Relaxed crystal structures

CoCr(BO3)2 (R-3), relaxed in r2SCAN+U:
{"group": "R-3", "cell": {"a": 4.525, "c": 14.041}, "sites": [["Co", "3a", 0, 0, 0], ["Cr", "3b", 0, 0, 0.5], ["B", "6c", 0, 0, 0.2535], ["O", "18f", -0.0059, 0.3008, 0.252]]}

CrV(BO3)2 (R-3), relaxed in r2SCAN+U:
{"group": "R-3", "cell": {"a": 4.605, "c": 14.439}, "sites": [["V", "3a", 0, 0, 0], ["Cr", "3b", 0, 0, 0.5], ["B", "6c", 0, 0, 0.2484], ["O", "18f", 0.0021, 0.3, 0.249]]}

CoCr(BO3)2 (P2/c), relaxed in r2SCAN+U:
{"group": "P2/c", "cell": {"a": 7.845, "b": 4.529, "c": 7.03, "beta": 138.23}, "sites": [["Co", "2a", 0, 0, 0], ["Cr", "2b", 0.5, 0.5, 0], ["B", "2e", 0, 0.5042, 0.25], ["B", "2f", 0.5, -0.0022, 0.25], ["O", "2e", 0, 0.1993, 0.25], ["O", "4g", 0.147, 0.6561, 0.2429], ["O", "2f", 0.5, 0.696, 0.25], ["O", "4g", 0.6564, 0.1497, 0.257]]}

CoCr(BO3)2 (C2/c), relaxed in r2SCAN+U:
{"group": "C2/c", "cell": {"a": 9.186, "b": 8.006, "c": 4.879, "beta": 112.36}, "sites": [["Co", "4e", 0, 0.9038, 0.25], ["Cr", "4e", 0, 0.2839, 0.25], ["B", "8f", 0.2948, 0.082, 0.2898], ["O", "8f", 0.1185, 0.0908, 0.1663], ["O", "8f", 0.3724, 0.2431, 0.3327], ["O", "8f", 0.3453, 0.9704, 0.1088]]}
